Relaxed structures: K2MgSnTe4

In K2MgSnTe4, a fraction x of the K atoms was replaced by Rb. Every composition used one cell of 8 atoms with 2 of these sites, and the atoms and the lattice relaxed.

K2MgSnTe4 (I-42m), relaxed in r2SCAN (VASP):
{"group": "I-42m", "cell": {"a": 8.735, "c": 7.321}, "sites": [["K", "4c", 0, 0.5, 0], ["Mg", "2a", 0, 0, 0], ["Sn", "2b", 0, 0, 0.5], ["Te", "8i", 0.1728, 0.1728, 0.7428]]}

K2MgSnTe4 (I-42m), relaxed in PBEsol (GPAW):
{"group": "I-42m", "cell": {"a": 8.533, "c": 7.212}, "sites": [["K", "4c", 0, 0.5, 0], ["Mg", "2a", 0, 0, 0], ["Sn", "2b", 0, 0, 0.5], ["Te", "8i", 0.1782, 0.1782, 0.7427]]}

K2MgSnTe4 (I-42m), relaxed in LDA (VASP):
{"group": "I-42m", "cell": {"a": 8.4, "c": 7.131}, "sites": [["K", "4c", 0, 0.5, 0], ["Mg", "2a", 0, 0, 0], ["Sn", "2b", 0, 0, 0.5], ["Te", "8i", 0.1809, 0.1809, 0.7446]]}

RbKMgSnTe4 (I222), relaxed in PBEsol (GPAW):
{"group": "I222", "cell": {"a": 7.25, "b": 8.644, "c": 8.661}, "sites": [["K", "2c", 0, 0, 0.5], ["Mg", "2a", 0, 0, 0], ["Rb", "2d", 0, 0.5, 0], ["Sn", "2b", 0, 0.5, 0.5], ["Te", "8k", 0.2425, 0.324, 0.3256]]}

RbKMgSnTe4 (I222), relaxed in LDA (VASP):
{"group": "I222", "cell": {"a": 7.164, "b": 8.512, "c": 8.515}, "sites": [["K", "2c", 0, 0, 0.5], ["Mg", "2a", 0, 0, 0], ["Rb", "2d", 0, 0.5, 0], ["Sn", "2b", 0, 0.5, 0.5], ["Te", "8k", 0.2444, 0.3214, 0.3227]]}

Rb2MgSnTe4 (I-42m), relaxed in PBEsol (GPAW):
{"group": "I-42m", "cell": {"a": 8.76, "c": 7.282}, "sites": [["Mg", "2a", 0, 0, 0], ["Rb", "4c", 0, 0.5, 0], ["Sn", "2b", 0, 0, 0.5], ["Te", "8i", 0.1726, 0.1726, 0.7424]]}

Rb2MgSnTe4 (I-42m), relaxed in LDA (VASP):
{"group": "I-42m", "cell": {"a": 8.616, "c": 7.19}, "sites": [["Mg", "2a", 0, 0, 0], ["Rb", "4c", 0, 0.5, 0], ["Sn", "2b", 0, 0, 0.5], ["Te", "8i", 0.1754, 0.1754, 0.7444]]}

Rb2MgSnTe4 (I-42m), relaxed in HSE06 (VASP):
{"group": "I-42m", "cell": {"a": 8.991, "c": 7.388}, "sites": [["Mg", "2a", 0, 0, 0], ["Rb", "4c", 0, 0.5, 0], ["Sn", "2b", 0, 0, 0.5], ["Te", "8i", 0.1662, 0.1662, 0.7414]]}
